Relaxed crystal structures

LiCoCr4S8 (F-43m), relaxed in r2SCAN:
{"group": "F-43m", "cell": {"a": 9.927}, "sites": [["Li", "4a", 0, 0, 0], ["Co", "4c", 0.25, 0.25, 0.25], ["Cr", "16e", 0.6271, 0.6271, 0.6271], ["S", "16e", 0.3818, 0.3818, 0.3818], ["S", "16e", 0.8648, 0.8648, 0.8648]]}

NaFeCr4S8 (F-43m), relaxed in r2SCAN:
{"group": "F-43m", "cell": {"a": 10.156}, "sites": [["Na", "4a", 0, 0, 0], ["Fe", "4c", 0.25, 0.25, 0.25], ["Cr", "16e", 0.6278, 0.6278, 0.6278], ["S", "16e", 0.3824, 0.3824, 0.3824], ["S", "16e", 0.8582, 0.8582, 0.8582]]}

MgNiCr4S8 (I-4m2), relaxed in r2SCAN:
{"group": "I-4m2", "cell": {"a": 7.003, "c": 10.229}, "sites": [["Mg", "2a", 0, 0, 0], ["Ni", "2c", 0, 0.5, 0.25], ["Cr", "8i", 0.2486, 0, 0.3752], ["S", "8i", 0.2426, 0, 0.6111], ["S", "8i", 0.2715, 0, 0.1409]]}

LiFeCr4S8 (P-1), relaxed in r2SCAN:
{"group": "P-1", "cell": {"a": 6.956, "b": 6.947, "c": 6.675, "alpha": 75.14, "beta": 121.61, "gamma": 119.97}, "sites": [["Fe", "1a", 0, 0, 0], ["Li", "1c", 0, 0.5, 0], ["Cr", "2i", 0.2529, 0.9933, 0.5202], ["Cr", "2i", 0.2444, 0.4969, 0.5127], ["S", "2i", 0.7055, 0.1658, 0.7311], ["S", "2i", 0.7031, 0.676, 0.7266], ["S", "2i", 0.1954, 0.1644, 0.7397], ["S", "2i", 0.1972, 0.6644, 0.7356]]}

NaFeCr4S8 (Cm), relaxed in r2SCAN:
{"group": "Cm", "cell": {"a": 12.129, "b": 6.985, "c": 8.656, "beta": 133.98}, "sites": [["Na", "2a", 0.26, 0, 0.52], ["Fe", "2a", 0.5358, 0, 0.3981], ["Cr", "2a", -0.0055, 0, -0.0192], ["Cr", "2a", 0.5155, 0, 0.0204], ["Cr", "4b", 0.2566, 0.2513, 0.0096], ["S", "2a", 0.2852, 0, 0.2285], ["S", "4b", 0.0331, 0.2498, 0.2314], ["S", "2a", 0.7819, 0, 0.2211], ["S", "2a", 0.2415, 0, 0.8098], ["S", "4b", 0.491, 0.2496, 0.8047], ["S", "2a", 0.7295, 0, 0.7841]]}

NaFeCr4S8 (F-43m), relaxed in HSE06:
{"group": "F-43m", "cell": {"a": 10.179}, "sites": [["Na", "4a", 0, 0, 0], ["Fe", "4c", 0.25, 0.25, 0.25], ["Cr", "16e", 0.6284, 0.6284, 0.6284], ["S", "16e", 0.3827, 0.3827, 0.3827], ["S", "16e", 0.8579, 0.8579, 0.8579]]}
